Relaxed point defects in Li4GeSe4 (Pnma)

Each is one defect in a periodic cell, named by the atoms that it adds and removes. Nearby atoms may have rearranged, and its site needn't be the most stable one. Unless it was free, the lattice is the bulk crystal's, which may come from another functional.

Ge in place of one Li atom (Ge9Li31Se32, charge +3), loosely relaxed in r2SCAN+rVV10:
72
Lattice="0 8.1139 -6.4543 0 8.1139 6.4543 14.7125 0 0" pbc="T T T"
Li 14.677 8.22 -6.355
Li 12.062 8.135 -5.249
Se 2.358 8.002 -5.126
Se 6.411 6.146 -4.656
Se 9.685 8.103 -4.558
Se 13.493 10.155 -4.64
Li 4.787 8.141 -4.443
Ge 1.286 6.148 -4.244
Li 1.305 10.067 -4.085
Li 7.359 8.187 -3.212
Li 7.44 4.278 -3.035
Li 13.505 6.074 -2.472
Ge 13.297 10.225 -2.324
Li 9.983 4.097 -2.008
Li 9.852 12.258 -2.001
Se 1.331 5.991 -1.923
Li 9.983 8.243 -1.93
Se 4.975 8.176 -1.832
Se 8.052 10.315 -1.761
Se 4.687 12.082 -1.82
Se 5.067 4.043 -1.679
Se 0.987 1.941 -1.525
Se 12.452 3.958 -1.509
Se 1.118 10.16 -1.499
Se 8.699 6.166 -1.381
Se 12.577 8.213 -1.405
Se 8.59 14.289 -1.353
Li 2.619 3.94 -1.266
Se 12.347 12.083 -1.33
Li 2.662 7.938 -1.096
Ge 2.462 12.107 -1.063
Ge 6.105 2.031 -0.945
Ge 5.872 10.102 -0.875
Li 6.209 6.222 -0.782
Li 6.075 14.244 -0.745
Li 0.022 4.015 -0.09
Li 14.417 11.973 0.247
Li 14.686 8.158 0.269
Li 8.697 2.034 0.739
Li 8.463 10.232 0.848
Ge 8.718 6.127 0.971
Ge 8.669 14.284 0.993
Li 12.106 4.01 1.058
Li 4.88 4.201 1.092
Li 12.04 8.106 1.204
Se 6.128 2.037 1.408
Se 2.359 3.999 1.359
Se 5.923 10.156 1.443
Se 2.384 12.193 1.359
Se 13.785 14.183 1.417
Se 13.803 6.017 1.49
Se 2.361 7.91 1.461
Li 12.03 12.153 1.508
Se 9.752 4.174 1.816
Se 6.466 6.06 1.809
Se 9.644 8.118 1.805
Se 13.473 10.076 1.79
Se 9.606 12.297 1.836
Ge 1.355 5.918 2.146
Li 4.811 8.033 2.081
Li 4.869 12.271 2.171
Li 1.274 9.991 2.425
Li 7.41 3.868 2.81
Li 7.403 8.044 3.368
Li 13.28 6.014 3.979
Ge 13.443 10.096 4.153
Li 9.988 8.153 4.423
Se 1.327 5.927 4.626
Se 5.055 8.222 4.66
Se 8.311 10.194 4.655
Se 12.45 8.17 5.044
Li 2.655 8.075 5.213

Ge in place of one Li atom (Ge9Li31Se32, charge +2, atomic moments summing to 0.7 μB), loosely relaxed in r2SCAN+rVV10:
72
Lattice="0 8.1139 -6.4543 0 8.1139 6.4543 14.7125 0 0" pbc="T T T"
Li 14.664 8.226 -6.311
Li 12.053 8.08 -5.277
Se 2.327 8.019 -5.056
Se 6.409 6.161 -4.637
Se 9.672 8.104 -4.598
Se 13.41 10.103 -4.632
Li 4.765 8.169 -4.415
Ge 1.278 6.124 -4.197
Li 1.214 10.075 -4.047
Li 7.354 8.213 -3.238
Li 7.422 4.235 -3.083
Li 13.461 6.032 -2.459
Ge 13.271 10.102 -2.291
Li 9.984 4.103 -2.017
Li 9.937 8.217 -1.969
Li 9.88 12.253 -2.024
Se 1.294 6.008 -1.859
Se 5.018 12.222 -1.852
Se 4.985 8.294 -1.811
Se 8.196 10.261 -1.76
Se 5.05 4.051 -1.679
Se 0.976 1.942 -1.506
Se 12.435 3.914 -1.467
Se 0.919 10.086 -1.496
Se 8.663 6.15 -1.408
Se 12.425 8.113 -1.392
Se 12.329 12.023 -1.351
Se 8.582 14.274 -1.367
Li 2.592 3.955 -1.23
Li 2.615 8.019 -1.156
Ge 2.598 12.036 -1.132
Ge 6.098 2.043 -0.947
Ge 5.988 10.206 -0.895
Li 6.173 6.264 -0.826
Li 6.093 14.317 -0.716
Li 0.01 3.997 -0.038
Li 14.675 8.093 0.167
Li 14.502 11.974 0.174
Li 8.676 2.054 0.744
Li 8.555 10.215 0.835
Ge 8.697 6.135 0.943
Ge 8.662 14.278 0.982
Li 12.092 4.003 1.113
Li 4.87 4.219 1.101
Li 12.066 8.071 1.222
Se 6.115 2.054 1.406
Se 2.357 3.994 1.414
Se 2.362 7.928 1.431
Se 6.021 10.212 1.435
Li 12.045 12.123 1.37
Se 2.374 12.229 1.398
Se 13.781 14.156 1.431
Se 13.817 6.005 1.521
Se 9.707 4.181 1.799
Se 6.446 6.108 1.759
Se 9.656 8.096 1.815
Se 13.474 10.071 1.798
Se 9.628 12.311 1.838
Li 4.812 8.116 2.03
Ge 1.373 5.948 2.192
Li 4.834 12.271 2.158
Li 1.28 10.018 2.419
Li 7.35 3.917 2.896
Li 7.4 8.061 3.332
Li 13.392 5.95 4.039
Ge 13.431 10.065 4.159
Li 9.989 8.136 4.436
Se 1.382 5.942 4.639
Se 5.043 8.248 4.637
Se 8.31 10.192 4.662
Se 12.452 8.118 5.025
Li 2.648 8.086 5.278

One interstitial Li atom (Ge16Li65Se64, charge +1), relaxed in r2SCAN+rVV10:
145
Lattice="0 -8.1139 -12.9087 0 8.1139 -12.9087 14.7125 -8.1139 0" pbc="T T T"
Ge 1.281 -2.034 -23.516
Li 7.359 -4.024 -22.613
Ge 13.388 -6.083 -21.616
Li 9.969 -8.133 -21.416
Li 9.968 -4.037 -21.419
Se 1.223 -2.025 -21.163
Se 5 0.108 -21.184
Se 8.263 -6.085 -21.141
Se 4.999 -4.106 -21.091
Se 12.378 -8.033 -20.759
Se 12.376 -4.136 -20.758
Se 8.639 -2.016 -20.79
Se 0.916 2.03 -20.787
Li 2.497 -4.102 -20.633
Li 2.574 -0.002 -20.552
Ge 6.045 -6.084 -20.338
Li 6.174 -1.896 -20.231
Li 14.702 -8.12 -19.332
Li 14.702 -4.05 -19.332
Li 8.621 -6.085 -18.587
Li 4.833 -3.834 -18.385
Ge 8.666 -2.017 -18.434
Li 12.1 -8.113 -18.138
Li 12.098 -4.059 -18.136
Se 6.025 -6.084 -17.969
Se 13.806 -10.168 -17.886
Se 2.342 -4.064 -17.911
Se 2.337 -0.129 -17.932
Se 9.64 -8.189 -17.565
Se 9.638 -3.98 -17.566
Se 6.409 -2.009 -17.639
Se 13.459 -6.086 -17.54
Li 4.747 0.014 -17.288
Ge 1.339 -2.071 -17.054
Li 1.036 -6.085 -17.03
Li 1.273 2.029 -16.921
Li 3.852 -6.077 -16.311
Li 7.23 -8.064 -16.226
Li 7.228 -4.104 -16.225
Li 7.343 0.001 -16.105
Li 13.443 -10.146 -15.332
Li 13.442 -2.027 -15.331
Ge 13.376 -6.088 -15.189
Li 9.901 -8.113 -14.952
Li 9.9 -4.057 -14.952
Li 9.935 -12.156 -14.911
Li 9.936 -0.015 -14.911
Se 4.953 -7.96 -14.767
Se 4.955 -4.207 -14.763
Se 8.23 -6.085 -14.7
Se 1.253 -2.033 -14.71
Se 5.011 0.086 -14.689
Se 8.266 2.028 -14.651
Se 5.011 3.972 -14.69
Se 1.253 6.091 -14.712
Se 0.954 -6.085 -14.444
Se 0.907 2.028 -14.361
Se 12.382 -12.255 -14.31
Se 8.552 -10.134 -14.33
Se 12.356 -8.036 -14.347
Se 12.356 -4.139 -14.348
Se 8.553 -2.035 -14.329
Se 12.383 0.082 -14.309
Li 2.577 0.01 -14.087
Li 2.576 4.048 -14.089
Li 2.578 -8.159 -13.986
Li 2.578 -4.01 -13.984
Ge 6.022 -6.084 -13.803
Ge 6.025 2.03 -13.829
Li 6.027 -10.104 -13.726
Li 6.028 -2.064 -13.722
Li 14.688 -16.205 -12.892
Li 14.688 -12.194 -12.892
Li 14.681 -8.111 -12.906
Li 14.681 -4.061 -12.908
Li 8.616 -6.085 -12.148
Li 8.597 2.029 -12.105
Ge 8.636 -10.138 -11.982
Ge 8.637 -2.03 -11.98
Li 12.094 -12.172 -11.695
Li 12.081 -8.121 -11.733
Li 12.081 -4.051 -11.734
Li 12.095 0 -11.693
Se 6.097 -6.085 -11.46
Se 2.302 -0.078 -11.461
Se 6.069 2.028 -11.469
Se 2.302 4.134 -11.462
Se 13.761 -10.143 -11.443
Se 2.286 -8.185 -11.437
Se 2.287 -3.986 -11.436
Se 13.761 -2.03 -11.443
Se 6.39 -10.128 -11.156
Se 6.391 -2.04 -11.154
Se 13.429 -14.199 -11.061
Se 9.651 -12.08 -11.11
Se 9.649 -8.195 -11.122
Se 13.41 -6.086 -11.099
Se 9.648 -3.975 -11.122
Se 9.652 -0.089 -11.107
Li 4.728 -8.102 -10.874
Li 4.73 -4.068 -10.873
Li 4.737 -0.028 -10.881
Li 4.738 4.086 -10.884
Ge 1.281 -2.023 -10.607
Li 1.207 2.028 -10.483
Li 1.23 -6.085 -10.424
Li 7.338 -8.085 -9.713
Li 7.339 -4.084 -9.711
Li 7.36 -0.033 -9.701
Li 13.415 -10.148 -8.892
Li 13.414 -2.024 -8.892
Ge 13.337 -6.087 -8.748
Li 9.938 -8.091 -8.518
Li 9.938 -4.081 -8.518
Se 5.002 -4.162 -8.274
Se 1.222 -2.032 -8.253
Se 8.267 -6.086 -8.211
Se 4.998 0.051 -8.181
Se 12.354 -8.041 -7.877
Se 12.355 -4.131 -7.877
Se 8.64 -2.042 -7.879
Se 0.865 2.028 -7.921
Li 2.497 0.043 -7.719
Li 2.575 -4.054 -7.643
Ge 6.026 -6.085 -7.385
Li 6.174 -2.157 -7.319
Li 14.667 -8.116 -6.466
Li 14.668 -4.056 -6.467
Li 8.608 -6.086 -5.658
Ge 8.666 -2.038 -5.523
Li 4.833 -0.221 -5.466
Li 12.071 -8.15 -5.266
Li 12.072 -4.022 -5.266
Se 13.804 -10.119 -4.977
Se 6.085 -6.086 -5.028
Se 2.337 -3.929 -5.024
Se 2.34 0.007 -5.002
Se 6.409 -2.048 -4.728
Se 9.654 -8.197 -4.633
Se 13.325 -6.086 -4.637
Se 9.653 -3.974 -4.633
Li 4.748 -4.071 -4.382
Ge 1.336 -1.988 -4.148
Li 7.343 -4.06 -3.196
Ge 13.37 -6.086 -2.277

One Li vacancy (Ge16Li63Se64, charge -1), relaxed in r2SCAN+rVV10:
143
Lattice="0 -8.1139 -12.9087 0 8.1139 -12.9087 14.7125 -8.1139 0" pbc="T T T"
Ge 1.318 -1.997 -23.534
Li 7.365 -4.056 -22.6
Ge 13.416 -6.106 -21.636
Li 9.94 -8.126 -21.404
Li 9.983 -4.058 -21.413
Se 5.043 -4.135 -21.174
Se 1.272 -2.002 -21.182
Se 5.054 0.066 -21.163
Se 8.297 -6.083 -21.135
Se 12.349 -8.042 -20.789
Se 12.411 -4.13 -20.826
Se 8.632 -2.037 -20.779
Se 0.918 2.061 -20.844
Li 2.601 -4.037 -20.572
Li 2.594 0.08 -20.591
Ge 6.052 -6.086 -20.316
Li 6.109 -2.026 -20.16
Li 14.707 -8.072 -19.384
Li 0.005 -4.045 -19.371
Li 8.641 -6.075 -18.581
Ge 8.698 -2.037 -18.426
Li 12.113 -8.109 -18.177
Li 12.206 -4.044 -18.248
Se 6.115 -6.085 -17.963
Se 2.332 -3.957 -17.953
Se 2.321 -0.05 -17.953
Se 13.787 -10.13 -17.91
Se 9.676 -8.194 -17.56
Se 9.725 -3.975 -17.57
Se 6.449 -2.038 -17.608
Se 13.442 -6.091 -17.532
Li 4.771 -4.059 -17.352
Li 4.764 0.006 -17.353
Ge 1.321 -2.001 -17.098
Li 1.255 2.104 -16.955
Li 1.26 -6.073 -16.945
Li 7.363 0.002 -16.154
Li 7.356 -8.107 -16.138
Li 7.373 -4.062 -16.149
Li 13.453 -10.13 -15.351
Li 13.444 -2.02 -15.358
Ge 13.385 -6.089 -15.192
Li 9.954 -12.17 -14.955
Li 9.965 -4.049 -14.95
Li 9.957 -8.113 -14.942
Li 9.954 -0.01 -14.945
Se 5.032 -8.026 -14.718
Se 8.29 -6.081 -14.662
Se 5.039 -4.135 -14.742
Se 1.262 -2.006 -14.746
Se 5.04 0.07 -14.728
Se 8.29 2.025 -14.673
Se 5.031 3.965 -14.737
Se 1.233 6.129 -14.691
Se 0.93 -6.062 -14.391
Se 0.919 2.044 -14.377
Se 12.389 -12.239 -14.332
Se 8.61 -10.143 -14.333
Se 12.384 -8.035 -14.308
Se 12.389 -4.134 -14.318
Se 8.604 -2.033 -14.318
Se 12.385 0.092 -14.333
Li 2.594 -8.092 -14.091
Li 2.599 -4.031 -14.138
Li 2.598 0.023 -14.116
Li 2.582 4.089 -14.131
Ge 6.037 -6.076 -13.853
Ge 6.037 2.025 -13.867
Li 6.085 -10.151 -13.718
Li 6.08 -2.037 -13.695
Li 14.708 -16.194 -12.894
Li 0.009 -4.041 -12.914
Li 14.711 -4.035 -12.91
Li 0.006 0.009 -12.907
Li 8.606 -6.081 -12.105
Li 8.616 2.023 -12.124
Ge 8.672 -10.145 -11.98
Ge 8.658 -2.037 -11.961
Li 12.135 -12.167 -11.695
Li 12.126 -8.121 -11.695
Li 12.11 -4.047 -11.705
Li 12.11 0.015 -11.712
Se 13.794 -10.133 -11.456
Se 2.321 -8.154 -11.477
Se 6.084 -6.075 -11.501
Se 2.328 -3.938 -11.549
Se 2.326 -0.053 -11.51
Se 6.094 2.027 -11.513
Se 2.327 4.169 -11.492
Se 13.779 -2.013 -11.427
Se 6.426 -10.143 -11.162
Se 13.455 -14.209 -11.092
Se 9.679 -12.094 -11.123
Se 9.674 -8.198 -11.115
Se 13.454 -6.074 -11.088
Se 9.668 -3.979 -11.095
Se 6.414 -2.043 -11.146
Se 9.666 -0.085 -11.107
Li 4.754 -8.106 -10.859
Li 4.75 -0.004 -10.884
Li 4.759 4.055 -10.881
Li 4.694 -4.098 -10.75
Ge 1.335 -2.009 -10.62
Li 1.27 2.045 -10.481
Li 1.284 -6.003 -10.443
Li 7.356 -8.112 -9.678
Li 7.348 -0.01 -9.684
Li 7.304 -4.065 -9.627
Li 13.532 -10.135 -8.894
Li 13.453 -2.015 -8.876
Ge 13.404 -6.082 -8.736
Li 9.965 -8.119 -8.497
Li 9.942 -4.064 -8.479
Se 1.347 -2.029 -8.297
Se 5.042 0.084 -8.265
Se 8.307 -6.099 -8.22
Se 4.938 -4.177 -8.196
Se 12.402 -8.039 -7.889
Se 12.389 -4.134 -7.878
Se 8.595 -2.032 -7.867
Se 0.937 2.043 -7.924
Li 2.611 -0.001 -7.63
Ge 6.034 -6.063 -7.413
Li 6.046 -2.08 -7.255
Li 0.323 -3.881 -6.734
Li 0.037 -0.061 -6.506
Li 8.633 -6.098 -5.678
Ge 8.662 -2.025 -5.517
Li 12.151 -8.13 -5.268
Li 12.118 -4.046 -5.263
Se 13.811 -10.14 -4.995
Se 6.134 -6.103 -5.05
Se 2.334 -3.927 -5.036
Se 2.32 -0.061 -5.012
Se 9.704 -8.201 -4.656
Se 9.678 -3.972 -4.66
Se 6.425 -2.025 -4.691
Se 13.447 -6.073 -4.64
Li 4.755 -4.074 -4.507
Li 4.751 0.007 -4.429
Ge 1.333 -2.034 -4.142
Li 7.345 -4.075 -3.254
Ge 13.395 -6.074 -2.29
